Relaxed structures from a DFT study of one CO2 molecule in amorphous SiO2 of ordinary density, built by bond switching

They can include metastable forms, forms that only their symmetry keeps from distorting, and reference structures, such as a clean host or a free molecule. Many lattices were held, and may come from another functional. Learned potentials proposed many of the starting structures, and made any amorphous part.

A cell of the film with one added CO2 (1 C, 74 O and 36 Si atoms), relaxed in r2SCAN+rVV10:
111
Lattice="11.4902 0.0023 0.0494 0.0017 11.7105 0.0344 0.0495 0.0341 11.5699" pbc="T T T"
O 4.913 4.201 0.217
O 2.556 5.854 0.215
Si 6.072 7.606 0.228
O 0.729 7.693 0.266
Si 1.238 2.08 0.356
Si 4.318 2.691 0.381
O 2.733 2.656 0.648
O 1.211 0.525 0.832
O 4.279 11.203 0.903
Si 8.141 4.19 1.149
O 5.1 6.683 1.121
O 0.192 3.026 1.165
Si 1.54 6.63 1.219
O 7.094 8.399 1.156
Si 6.808 1.534 1.432
Si 5.32 5.137 1.487
O 5.268 2.079 1.581
O 7.966 2.648 1.569
O 9.607 4.705 1.567
C 4.471 10.312 1.633
O 6.906 4.991 1.847
O 0.58 5.535 1.93
O 9.308 9.171 2.032
Si 11.078 4.261 2.089
O 2.394 7.48 2.325
Si 1.159 11.544 2.317
O 4.677 9.436 2.378
Si 7.844 8.688 2.53
O 2.072 10.199 2.488
O 7.107 0.52 2.629
O 11.118 11.06 2.607
O 4.334 4.699 2.665
O 0.169 8.465 2.875
Si 10.526 9.593 2.976
Si 1.742 8.725 3.136
O 1.652 0.984 3.295
O 7.188 9.827 3.449
O 7.861 7.389 3.494
O 10.878 3.809 3.64
Si 7.184 11.332 3.996
O 3.403 2.771 4.216
Si 4.182 4.183 4.174
O 10.034 9.628 4.503
Si 2.44 1.54 4.585
O 8.354 3.746 4.564
O 1.997 8.768 4.722
O 5.671 4.016 4.772
Si 9.929 3.611 4.944
O 3.291 5.316 4.89
O 5.847 11.552 4.864
O 8.497 11.643 4.914
O 9.813 6.889 5.09
Si 8.207 7.15 5.052
O 3.293 0.322 5.195
Si 7.104 4.306 5.448
Si 9.796 10.844 5.52
O 10.158 2.192 5.644
O 7.347 5.897 5.611
O 1.33 2.02 5.656
O 0.877 6.24 5.657
O 4.203 9.592 5.696
Si 4.551 11.179 5.735
O 11.183 11.649 5.726
O 7.815 8.393 6.014
O 10.356 4.625 6.133
Si 2.398 5.879 6.099
Si 10.814 6.168 6.135
Si 2.84 8.809 6.107
Si 11.424 1.433 6.273
O 3.084 7.275 6.587
O 7.111 3.568 6.888
O 9.537 10.175 6.96
O 2.367 4.718 7.218
Si 8.252 9.267 7.306
O 2.074 9.587 7.322
O 4.808 11.507 7.303
O 10.589 6.828 7.592
O 7.127 10.353 7.639
O 4.62 3.383 7.7
O 11.46 1.509 7.894
Si 6.167 3.374 8.182
Si 3.122 3.692 8.219
O 2.42 2.253 8.316
Si 5.684 10.567 8.286
O 5.078 9.067 8.465
O 8.594 8.32 8.556
Si 9.534 7.027 8.803
Si 1.194 1.391 8.914
O 6.627 2.012 8.946
O 8.598 5.731 8.94
Si 1.765 9.944 8.886
O 1.574 11.532 9.059
O 6.283 4.635 9.182
O 0.497 9.107 9.465
O 1.387 6.579 9.573
O 3.061 4.45 9.653
O 3.954 6.947 9.683
O 5.759 11.328 9.697
Si 4.282 8.53 9.764
O 2.966 9.453 9.868
Si 7.441 5.374 10.008
Si 6.028 1.119 10.169
Si 2.769 5.947 10.17
O 10.356 7.213 10.177
Si 0.398 7.688 10.258
O 0.857 2.045 10.361
O 4.651 1.873 10.601
O 6.903 6.728 10.71
O 8.046 4.373 11.117
O 5.205 8.749 11.068
O 6.977 0.988 11.482

A cell of the film with one added CO2 (1 C, 74 O and 36 Si atoms), relaxed in r2SCAN+rVV10:
111
Lattice="11.4902 0.0023 0.0494 0.0017 11.7105 0.0344 0.0495 0.0341 11.5699" pbc="T T T"
O 4.831 4.208 0.169
O 2.474 5.857 0.166
Si 5.992 7.612 0.174
O 0.646 7.695 0.218
Si 1.157 2.085 0.31
Si 4.236 2.699 0.336
O 2.65 2.666 0.602
O 1.137 0.53 0.785
O 4.256 11.192 0.928
O 0.108 3.027 1.119
Si 8.059 4.198 1.1
O 5.02 6.69 1.067
O 7.015 8.405 1.103
Si 1.458 6.633 1.171
Si 6.724 1.544 1.391
Si 5.238 5.145 1.437
O 5.186 2.093 1.538
O 7.885 2.657 1.521
O 9.526 4.712 1.519
C 4.41 10.279 1.641
O 6.825 5 1.797
O 0.498 5.537 1.881
Si 10.995 4.264 2.042
O 9.229 9.177 1.982
O 2.311 7.48 2.278
Si 1.082 11.547 2.27
O 4.578 9.38 2.367
O 1.993 10.202 2.439
Si 7.764 8.695 2.478
O 7.025 0.54 2.595
O 4.252 4.713 2.618
O 11.04 11.064 2.559
O 0.09 8.468 2.824
Si 10.447 9.597 2.926
Si 1.662 8.727 3.088
O 1.573 0.985 3.251
O 7.778 7.399 3.444
O 7.106 9.839 3.389
O 10.795 3.812 3.592
Si 7.106 11.339 3.951
Si 4.101 4.194 4.126
O 3.309 2.789 4.165
Si 2.36 1.549 4.538
O 8.273 3.745 4.516
O 9.957 9.63 4.454
O 5.592 4.009 4.718
O 1.914 8.771 4.675
O 3.225 5.332 4.85
O 5.772 11.549 4.826
Si 9.848 3.612 4.896
O 8.421 11.643 4.868
O 9.73 6.89 5.041
Si 8.124 7.153 5.002
O 3.223 0.34 5.149
Si 7.022 4.305 5.398
Si 9.719 10.844 5.473
O 1.248 2.024 5.611
O 10.077 2.192 5.595
O 7.262 5.899 5.556
O 0.796 6.239 5.603
O 4.115 9.602 5.653
Si 4.472 11.187 5.694
O 11.105 11.65 5.682
O 7.732 8.395 5.964
O 10.274 4.626 6.085
Si 2.317 5.887 6.053
Si 10.733 6.168 6.084
Si 2.752 8.818 6.063
Si 11.343 1.435 6.227
O 2.99 7.286 6.55
O 7.027 3.57 6.84
O 9.456 10.174 6.912
O 2.286 4.722 7.169
Si 8.17 9.268 7.257
O 1.985 9.6 7.275
O 4.729 11.514 7.261
O 10.511 6.828 7.542
O 7.046 10.354 7.595
O 4.537 3.384 7.652
O 11.376 1.513 7.848
Si 6.084 3.376 8.134
Si 3.039 3.695 8.171
Si 5.604 10.572 8.242
O 2.336 2.257 8.27
O 4.992 9.074 8.418
O 8.514 8.319 8.505
Si 9.454 7.027 8.752
Si 1.678 9.95 8.841
Si 1.11 1.397 8.87
O 6.542 2.016 8.903
O 8.517 5.732 8.888
O 1.487 11.537 9.02
O 6.2 4.64 9.132
O 0.411 9.11 9.418
O 1.305 6.582 9.525
O 2.98 4.455 9.604
O 3.872 6.952 9.635
Si 4.198 8.536 9.716
O 5.682 11.33 9.655
O 2.88 9.457 9.822
Si 7.359 5.379 9.957
Si 5.947 1.123 10.128
Si 2.688 5.951 10.122
O 10.274 7.212 10.127
Si 0.315 7.69 10.21
O 0.774 2.052 10.315
O 4.567 1.872 10.562
O 6.822 6.735 10.656
O 5.122 8.756 11.02
O 7.964 4.381 11.068
O 6.894 0.994 11.442

A cell of the film with one added CO2 (1 C, 74 O and 36 Si atoms), relaxed in r2SCAN+rVV10:
111
Lattice="11.4902 0.0023 0.0494 0.0017 11.7105 0.0344 0.0495 0.0341 11.5699" pbc="T T T"
O 2.653 5.812 0.242
O 5.053 4.146 0.27
O 0.822 7.642 0.289
Si 6.143 7.603 0.26
Si 1.351 2.041 0.391
Si 4.421 2.65 0.411
O 2.833 2.665 0.65
O 1.415 0.488 0.864
O 0.294 2.962 1.214
Si 8.23 4.173 1.181
Si 1.636 6.585 1.248
O 5.189 6.659 1.157
O 7.167 8.395 1.188
Si 6.889 1.489 1.479
Si 5.427 5.116 1.526
O 5.327 1.978 1.614
O 8.017 2.635 1.587
O 9.709 4.649 1.597
O 7.014 4.992 1.892
O 0.68 5.483 1.956
Si 11.178 4.208 2.125
O 9.368 9.239 2.078
Si 1.336 11.5 2.348
O 2.491 7.433 2.355
O 2.257 10.159 2.519
Si 7.916 8.699 2.56
O 11.285 11.046 2.641
O 7.229 0.508 2.689
O 4.439 4.674 2.7
O 0.271 8.461 2.842
Si 10.637 9.6 2.985
Si 1.845 8.698 3.143
O 1.788 0.95 3.333
O 7.984 7.39 3.504
O 7.168 9.794 3.471
O 10.972 3.766 3.678
Si 7.247 11.296 4.04
Si 4.278 4.174 4.215
O 3.464 2.786 4.266
O 10.171 9.597 4.522
Si 2.524 1.539 4.635
O 8.444 3.706 4.589
O 2.065 8.721 4.739
O 5.766 3.967 4.807
O 3.422 5.334 4.931
O 5.925 11.553 4.92
O 8.579 11.563 4.944
Si 10.016 3.572 4.978
O 9.923 6.838 5.095
Si 8.32 7.115 5.057
O 3.38 0.35 5.288
Si 7.199 4.274 5.474
Si 9.898 10.798 5.547
O 7.44 5.868 5.598
O 1.389 2.015 5.682
O 10.221 2.153 5.686
O 0.975 6.192 5.692
O 4.258 9.593 5.714
Si 4.628 11.177 5.789
O 11.271 11.623 5.768
O 7.933 8.341 6.037
Si 2.502 5.864 6.137
Si 2.901 8.797 6.128
O 10.445 4.585 6.168
Si 10.909 6.127 6.16
Si 11.497 1.408 6.312
O 3.155 7.272 6.634
O 7.21 3.562 6.928
O 9.644 10.119 6.982
O 2.485 4.691 7.244
Si 8.348 9.23 7.324
O 2.129 9.579 7.335
O 4.888 11.475 7.361
O 10.666 6.8 7.609
O 7.198 10.3 7.61
O 4.721 3.335 7.737
O 0.051 1.489 7.884
Si 6.267 3.354 8.221
Si 3.224 3.659 8.249
Si 5.786 10.528 8.315
O 2.506 2.228 8.352
O 5.173 9.034 8.507
O 8.686 8.306 8.596
Si 9.618 7.003 8.826
Si 1.28 1.367 8.948
Si 1.835 9.917 8.906
O 6.737 2.001 8.995
O 8.667 5.719 8.962
O 1.635 11.502 9.094
O 6.361 4.618 9.221
O 0.573 9.07 9.49
O 9.013 11.643 9.485
O 1.479 6.539 9.596
O 3.169 4.42 9.682
O 4.042 6.924 9.717
O 5.893 11.288 9.725
Si 4.362 8.509 9.801
O 3.042 9.428 9.876
Si 7.517 5.37 10.041
Si 6.151 1.08 10.2
Si 2.863 5.916 10.197
O 10.445 7.173 10.2
Si 0.488 7.647 10.283
O 0.938 2.005 10.402
C 9.649 11.461 10.448
O 4.759 1.81 10.644
O 6.976 6.725 10.74
O 5.264 8.739 11.114
O 8.137 4.378 11.151
O 10.292 11.287 11.408
O 7.079 0.933 11.531

A cell of the film with one added CO2 (1 C, 74 O and 36 Si atoms), relaxed in r2SCAN+rVV10:
111
Lattice="11.6134 0.1651 0.2211 0.1657 11.8812 -0.0289 0.2211 -0.0281 11.6669" pbc="T T T"
Si 5.811 10.826 0.418
O 10.471 6.219 0.633
Si 11.619 2.884 1.024
Si 1.1 9.674 0.96
Si 9.507 5.03 1.108
O 11.663 8.61 1.069
O 7.244 11.179 1.083
O 4.447 2.311 1.212
O 11.333 1.325 1.299
O 2.505 9.099 1.449
O 6.415 4.363 1.54
O 1.381 3.129 1.554
O 10.424 3.802 1.627
O 4.842 10.276 1.573
O 9.702 11.398 1.918
O 0.6 10.731 2.068
O 8.571 5.632 2.297
Si 8.167 11.682 2.298
Si 10.942 0.185 2.361
Si 3.775 9.376 2.384
O 7.826 1.401 2.54
O 4.323 7.879 2.687
Si 4.247 2.119 2.793
Si 7.173 4.994 2.83
O 3.402 0.756 3.022
Si 1.774 3.572 3.062
O 1.528 5.152 3.203
O 3.353 3.351 3.326
O 6.181 6.049 3.516
O 6.564 8.63 3.511
O 5.596 2.039 3.676
O 11.506 7.329 3.738
Si 5.473 7.477 3.746
O 7.796 10.901 3.679
O 10.891 0.814 3.848
Si 7.201 2.201 3.809
O 7.546 3.777 3.828
O 9.131 8.622 3.806
O 3.394 10.175 3.768
O 0.913 2.684 4.122
Si 7.766 9.385 4.24
Si 1.035 6.257 4.252
Si 3.23 11.714 4.283
Si 10.163 7.679 4.58
Si 0.357 1.258 4.673
O 1.568 0.187 4.837
O 2.226 7.21 4.777
O 7.877 1.542 5.111
O 9.519 6.249 5.089
O 4.83 7.529 5.225
O 4.092 0.233 5.494
O 0.353 5.461 5.503
O 7.486 9.274 5.83
Si 3.385 7.304 5.907
O 10.65 8.471 5.916
Si 10.424 5.504 6.241
O 11.199 1.647 6.295
O 10.017 3.996 6.536
O 3.399 5.855 6.642
Si 7.703 1.122 6.658
Si 4.858 0.358 6.907
O 3.121 8.542 6.941
O 6.126 1.394 6.957
O 8.149 11.443 6.962
Si 7.137 10.18 7.127
O 5.617 10.758 7.153
Si 10.275 2.572 7.255
Si 10.835 7.961 7.438
O 8.801 1.942 7.518
O 10.302 6.428 7.576
O 0.776 7.819 7.617
O 4.12 3.577 7.872
O 3.857 0.915 8.044
Si 3.86 5.165 8.018
Si 2.033 8.675 8.144
O 9.979 8.961 8.353
O 5.204 5.927 8.53
O 7.258 9.317 8.468
O 1.546 10.171 8.552
O 11.02 2.739 8.673
Si 3.588 2.335 8.781
O 2.003 2.556 8.89
O 2.72 5.41 9.164
Si 0.574 2.14 9.481
O 2.644 8.034 9.492
O 0.611 0.546 9.692
O 7.855 0.09 9.831
Si 0.807 10.847 9.845
Si 7.22 8.88 10.013
Si 10.149 9.112 9.95
Si 5.638 6.214 10.069
O 6.764 7.346 10.112
O 4.294 2.358 10.24
O 10.872 10.528 10.225
Si 2.789 6.614 10.258
C 8.641 0.741 10.401
O 11.107 7.884 10.395
O 8.706 9.04 10.649
O 6.292 4.88 10.654
O 0.352 2.913 10.882
O 4.282 6.583 10.911
O 6.191 9.715 10.913
O 9.427 1.388 10.97
O 1.552 10.396 11.206
O 6.745 2.476 11.33
O 1.57 6.456 11.302
O 5.277 0.234 11.4
Si 5.239 1.837 11.441
O 8.719 4.402 11.627
Si 7.139 4.015 11.695
Si 11.725 7.292 11.771

A cell of the film with one added CO2 (1 C, 74 O and 36 Si atoms), relaxed in r2SCAN+rVV10:
111
Lattice="11.6134 0.1651 0.2211 0.1657 11.8812 -0.0289 0.2211 -0.0281 11.6669" pbc="T T T"
Si 5.828 10.795 0.419
O 10.452 6.273 0.665
Si 1.113 9.706 0.946
Si 11.551 2.894 1.02
Si 9.478 5.083 1.115
O 11.648 8.665 1.066
O 7.26 11.098 1.096
O 4.484 2.25 1.187
O 11.175 1.346 1.25
O 2.498 9.1 1.46
O 1.327 3.069 1.56
O 10.396 3.852 1.63
O 6.424 4.313 1.568
O 4.825 10.288 1.565
O 0.637 10.804 2.027
O 9.703 11.335 1.978
O 8.537 5.668 2.307
Si 8.16 11.634 2.31
Si 10.921 0.198 2.351
Si 3.777 9.373 2.386
O 7.812 1.354 2.53
O 4.336 7.881 2.695
Si 4.261 2.111 2.77
Si 7.171 4.967 2.849
O 3.406 0.758 3.023
Si 1.77 3.557 3.042
O 1.518 5.141 3.163
O 3.357 3.357 3.255
O 6.15 5.997 3.538
O 6.592 8.571 3.531
O 5.598 2.058 3.671
O 11.527 7.338 3.729
O 7.762 10.878 3.697
O 10.912 0.848 3.828
Si 7.208 2.175 3.796
O 7.609 3.737 3.804
Si 5.475 7.443 3.757
O 9.147 8.631 3.825
O 3.403 10.172 3.771
O 0.951 2.689 4.15
Si 1.058 6.252 4.223
Si 7.767 9.365 4.261
Si 3.237 11.712 4.279
Si 10.187 7.683 4.579
Si 0.375 1.26 4.673
O 1.574 0.176 4.835
O 2.254 7.194 4.754
O 7.856 1.484 5.098
O 9.552 6.246 5.083
O 4.838 7.516 5.238
O 4.103 0.233 5.485
O 0.393 5.458 5.484
Si 3.387 7.305 5.909
O 10.674 8.471 5.915
O 7.487 9.281 5.853
Si 10.469 5.5 6.225
O 11.207 1.628 6.293
O 6.752 4.542 6.441
O 10.058 3.989 6.498
Si 7.695 1.115 6.659
O 3.383 5.874 6.677
Si 4.85 0.366 6.906
O 3.116 8.559 6.923
O 6.121 1.399 6.969
O 8.135 11.451 7.042
Si 10.284 2.567 7.239
Si 7.122 10.18 7.15
O 5.605 10.764 7.165
Si 10.845 7.959 7.437
O 8.795 1.97 7.476
C 7.323 4.64 7.456
O 10.34 6.416 7.562
O 0.782 7.834 7.624
O 4.107 3.597 7.902
O 3.832 0.931 8.024
Si 3.838 5.182 8.052
Si 2.038 8.701 8.134
O 9.968 8.946 8.348
O 7.911 4.733 8.462
O 7.235 9.311 8.488
O 1.556 10.202 8.53
O 5.186 5.936 8.574
O 11.024 2.74 8.658
Si 3.588 2.338 8.794
O 2.009 2.572 8.94
O 2.708 5.434 9.204
Si 0.563 2.153 9.486
O 2.64 8.063 9.486
O 0.597 0.562 9.706
Si 0.813 10.859 9.832
Si 10.152 9.12 9.943
Si 7.223 8.848 10.028
Si 5.616 6.223 10.118
O 6.792 7.308 10.13
O 4.335 2.325 10.229
O 10.886 10.527 10.21
Si 2.776 6.658 10.277
O 11.102 7.89 10.395
O 8.708 9.054 10.645
O 6.19 4.879 10.748
O 0.288 2.929 10.876
O 4.266 6.654 10.936
O 6.182 9.664 10.93
O 1.579 10.403 11.181
O 5.37 0.208 11.35
O 6.793 2.475 11.308
O 1.562 6.503 11.328
Si 5.302 1.811 11.417
O 8.698 4.46 11.625
Si 7.131 4.016 11.707
Si 11.712 7.333 11.787

A cell of the film with one added CO2 (1 C, 74 O and 36 Si atoms), relaxed in r2SCAN+rVV10:
111
Lattice="11.6134 0.1651 0.2211 0.1657 11.8812 -0.0289 0.2211 -0.0281 11.6669" pbc="T T T"
Si 5.745 10.805 0.466
O 10.516 6.198 0.613
Si 11.563 2.886 0.99
O 11.569 8.64 1.044
Si 1.051 9.656 0.974
Si 9.521 5.048 1.113
O 7.119 11.128 1.235
O 11.241 1.337 1.277
O 4.542 2.251 1.288
O 1.379 3.134 1.412
O 4.663 10.292 1.532
O 6.463 4.337 1.601
O 2.381 9.018 1.581
O 10.412 3.814 1.658
O 9.598 11.419 1.892
O 0.523 10.753 2.022
Si 10.848 0.184 2.326
O 8.6 5.666 2.305
Si 3.691 9.372 2.431
Si 8.09 11.704 2.367
O 7.729 1.424 2.59
O 4.31 7.9 2.72
Si 4.242 2.141 2.857
Si 1.707 3.571 2.942
Si 7.215 5.021 2.864
O 3.432 0.761 3.092
O 1.44 5.153 3.09
O 3.273 3.362 3.274
O 6.226 6.106 3.504
O 6.506 8.71 3.598
O 11.473 7.383 3.714
O 10.781 0.767 3.826
O 5.552 2.159 3.804
Si 5.467 7.499 3.771
O 9.087 8.674 3.819
O 3.336 10.187 3.813
O 7.788 10.959 3.785
Si 7.168 2.252 3.873
O 0.765 2.661 3.903
O 7.581 3.818 3.886
Si 0.976 6.239 4.173
Si 7.74 9.433 4.311
Si 3.17 11.73 4.328
Si 0.26 1.279 4.591
Si 10.131 7.727 4.571
O 1.489 0.235 4.797
O 2.211 7.066 4.806
O 9.436 6.316 5.078
O 7.849 1.563 5.157
O 4.81 7.456 5.242
O 0.219 5.424 5.358
O 3.979 0.224 5.588
Si 3.369 7.247 5.931
O 10.646 8.518 5.898
O 7.493 9.305 5.906
O 11.093 1.719 6.196
O 2.033 3.273 6.204
Si 10.33 5.541 6.219
O 9.945 4.045 6.601
Si 7.65 1.151 6.704
O 3.436 5.867 6.793
O 3.092 8.542 6.885
Si 4.805 0.366 6.963
O 6.066 1.409 6.965
C 1.478 3.978 6.954
O 8.102 11.488 7.078
Si 10.212 2.581 7.246
Si 7.108 10.205 7.197
O 5.582 10.768 7.196
Si 10.817 8.011 7.423
O 10.262 6.489 7.536
O 8.738 1.989 7.552
O 0.757 7.853 7.611
O 0.93 4.661 7.724
O 4.2 3.604 8.016
O 3.857 0.935 8.14
Si 2.041 8.682 8.118
Si 3.983 5.199 8.158
O 9.973 9.007 8.357
O 7.231 9.353 8.545
O 1.603 10.187 8.548
O 11.05 2.599 8.622
O 5.321 5.996 8.611
Si 3.627 2.353 8.894
O 2.04 2.564 9.032
O 2.904 5.403 9.362
O 2.682 8.031 9.443
Si 0.573 2.105 9.497
O 0.692 0.53 9.775
Si 0.885 10.827 9.869
Si 10.183 9.14 9.954
Si 7.264 8.899 10.087
Si 5.713 6.281 10.168
O 6.913 7.337 10.207
O 10.954 10.52 10.243
O 4.327 2.37 10.345
Si 2.874 6.698 10.336
O 11.099 7.864 10.366
O 8.751 9.141 10.681
O 6.254 4.905 10.768
O 4.375 6.775 10.98
O 6.197 9.675 10.992
O 11.8 3.072 11.063
O 1.633 10.328 11.217
O 1.622 6.565 11.345
O 5.333 0.221 11.375
O 6.8 2.476 11.359
Si 5.308 1.821 11.498
O 8.73 4.424 11.637
Si 7.157 4.014 11.742
Si 11.727 7.31 11.754

A cell of the film with one added CO2 (1 C, 74 O and 36 Si atoms), relaxed in r2SCAN+rVV10:
111
Lattice="11.6134 0.1651 0.2211 0.1657 11.8812 -0.0289 0.2211 -0.0281 11.6669" pbc="T T T"
Si 5.868 10.781 0.414
O 10.532 6.281 0.671
Si 1.123 9.712 0.942
Si 11.524 2.836 1.02
Si 9.54 5.095 1.091
O 11.662 8.67 1.115
O 7.29 11.096 1.105
O 4.554 2.199 1.157
O 11.071 1.317 1.279
O 2.527 9.135 1.431
O 1.335 2.973 1.509
O 6.474 4.306 1.499
O 10.436 3.865 1.642
O 4.847 10.329 1.567
O 0.664 10.828 2.008
O 9.695 11.265 2.074
O 8.564 5.678 2.259
Si 8.153 11.624 2.347
Si 10.904 0.166 2.387
Si 3.797 9.399 2.368
O 7.837 1.353 2.542
O 4.345 7.897 2.644
Si 4.282 2.106 2.735
Si 7.194 4.976 2.788
O 3.418 0.763 3.011
Si 1.774 3.533 2.967
O 1.49 5.12 3.026
O 3.368 3.365 3.171
O 6.146 5.994 3.45
O 6.583 8.558 3.55
O 11.481 7.347 3.638
O 5.607 2.075 3.656
Si 5.462 7.427 3.713
O 7.684 10.898 3.731
Si 7.216 2.196 3.787
O 7.603 3.766 3.785
O 9.139 8.701 3.825
O 3.416 10.178 3.761
O 10.918 0.826 3.856
O 0.974 2.681 4.102
Si 0.993 6.21 4.096
Si 7.737 9.378 4.281
Si 3.252 11.719 4.269
Si 10.166 7.702 4.528
Si 0.396 1.269 4.665
O 2.203 7.086 4.709
O 1.593 0.185 4.835
O 9.453 6.288 5.008
O 7.857 1.54 5.108
O 4.79 7.438 5.178
O 0.245 5.383 5.267
O 4.121 0.241 5.47
Si 3.34 7.246 5.855
O 10.716 8.449 5.872
O 7.467 9.264 5.873
Si 10.364 5.475 6.11
O 11.228 1.667 6.276
O 9.976 3.979 6.499
Si 7.688 1.134 6.658
O 3.365 5.871 6.713
O 3.052 8.536 6.818
Si 4.846 0.368 6.902
O 6.112 1.405 6.971
O 8.127 11.46 6.993
Si 10.273 2.56 7.231
Si 7.118 10.196 7.151
O 5.595 10.766 7.166
Si 10.846 7.92 7.391
O 8.801 1.942 7.498
O 10.285 6.396 7.454
O 0.978 4.602 7.554
O 0.775 7.718 7.635
O 4.089 3.58 7.888
O 3.813 0.923 8.011
Si 3.882 5.169 8.062
Si 2.037 8.629 8.083
O 9.985 8.886 8.337
O 5.252 5.916 8.522
O 7.264 9.387 8.518
O 1.527 10.113 8.486
C 0.478 4.926 8.558
O 11.023 2.663 8.658
Si 3.601 2.325 8.802
O 2.03 2.544 9.039
O 2.84 5.41 9.306
O 2.741 8.027 9.403
Si 0.566 2.068 9.487
O 0.66 0.487 9.644
O 11.57 5.372 9.782
Si 0.815 10.794 9.787
Si 10.179 9.111 9.926
O 6.895 7.291 10.042
Si 7.268 8.847 10.029
Si 5.716 6.212 10.051
O 10.866 10.547 10.149
O 4.409 2.31 10.203
Si 2.898 6.695 10.31
O 11.188 7.955 10.421
O 6.319 4.86 10.644
O 8.75 9.04 10.651
O 4.409 6.693 10.921
O 6.218 9.593 10.98
O 11.842 2.968 11.098
O 1.568 10.344 11.143
O 5.448 0.178 11.292
O 6.865 2.454 11.276
Si 5.376 1.782 11.382
O 1.684 6.614 11.37
O 8.78 4.451 11.59
Si 7.212 3.999 11.652
Si 11.784 7.355 11.801

A cell of the film with one added CO2 (1 C, 74 O and 36 Si atoms), relaxed in r2SCAN+rVV10:
111
Lattice="12.2998 -0.1893 0.2126 -0.1886 11.4573 0.0332 0.2144 0.0324 11.7593" pbc="T T T"
Si 1.763 5.145 0.352
O 5.414 11.365 0.37
O 2.439 6.6 0.547
O 6.718 9.05 0.639
O 8.169 -0.052 0.711
Si 9.78 -0.113 0.738
O 9.983 9.802 0.96
O 2.774 4.096 1.127
O 0.305 5.037 1.093
Si 6.111 7.602 1.078
Si 10.512 8.3 1.131
Si 6.62 10.612 1.108
O 4.592 7.798 1.583
Si 1.117 9.265 1.564
O 11.966 8.36 1.841
Si 3.147 7.17 1.897
O 10.386 0.712 1.953
O 9.535 7.497 2.125
O 1.157 10.781 2.154
O 6.978 7.013 2.307
O 2.188 8.373 2.399
Si 2.869 4.339 2.75
O 6.269 10.662 2.682
O 11.309 2.995 2.763
Si 12.243 4.295 2.799
O 3.281 5.914 2.941
Si 8.277 7.517 3.137
Si 10.945 1.492 3.224
O 1.356 4.087 3.284
Si 1.253 0.017 3.593
O 3.771 3.306 3.598
O 11.583 5.446 3.722
O 8.02 9.015 3.723
O 12.217 0.731 3.862
O 2.498 0.995 3.948
Si 6.863 10.097 4.073
O 9.766 1.524 4.299
O 8.539 6.539 4.379
Si 3.216 2.239 4.711
O 0.637 7.574 4.665
O 1.005 10.23 4.651
O 7.525 11.347 4.847
O 5.658 9.373 4.892
Si 12.032 6.083 5.15
O 3.037 8.509 5.123
Si 8.526 1.213 5.249
O 7.59 2.552 5.283
Si 1.437 8.821 5.304
O 4.487 1.695 5.577
O 2.186 2.997 5.71
O 0.576 5.181 5.787
Si 4.325 9.222 5.8
Si 9.099 6.298 5.874
O 10.696 6.538 5.942
O 8.833 4.74 6.221
O 3.769 10.685 6.18
Si 7.613 3.704 6.426
Si 1.115 3.869 6.545
O 6.256 4.556 6.551
Si 4.617 0.564 6.737
O 9.13 1.004 6.743
O 8.345 7.311 6.894
O 1 8.946 6.854
O 6.15 0.228 7.204
O 12.148 2.72 7.157
O 4.696 8.441 7.171
O 4.318 5.872 7.513
O 7.745 2.946 7.861
O 1.804 4.334 7.944
Si 5.394 4.749 7.905
O 7.627 9.656 7.916
O 3.736 0.991 8.024
Si 8.746 1.715 8.155
Si 4.053 7.322 8.157
Si 8.298 8.204 8.244
O 4.687 3.371 8.27
O 2.476 7.415 8.351
Si 1.292 8.493 8.366
Si 6.796 10.942 8.445
Si 11.626 2.207 8.602
O 11.955 0.638 8.816
O 10.044 2.381 8.825
O 9.777 8.264 8.863
O 8.03 0.571 9.042
Si 4.047 2.169 9.097
O 6.214 5.248 9.229
O 12.302 7.587 9.245
O 1.801 9.791 9.179
O 7.42 7.54 9.406
Si 1.598 3.797 9.455
O 10.066 5.349 9.518
O 4.794 7.422 9.598
O 5.749 10.571 9.624
O 2.664 2.622 9.782
O 12.381 3.045 9.776
Si 10.994 8.275 9.905
Si 6.195 6.691 9.979
O 11.353 9.822 10.073
O 5.116 1.604 10.172
Si 11.872 -0.097 10.253
C 9.896 4.811 10.545
O 1.824 4.954 10.539
Si 1.957 10.47 10.631
Si 5.136 0.054 10.657
O 1.022 0.178 10.769
O 3.423 11.058 10.801
O 10.672 0.519 11.151
O 10.724 7.659 11.396
O 9.718 4.283 11.569
O 6.353 6.607 11.583
O 1.735 9.349 11.765
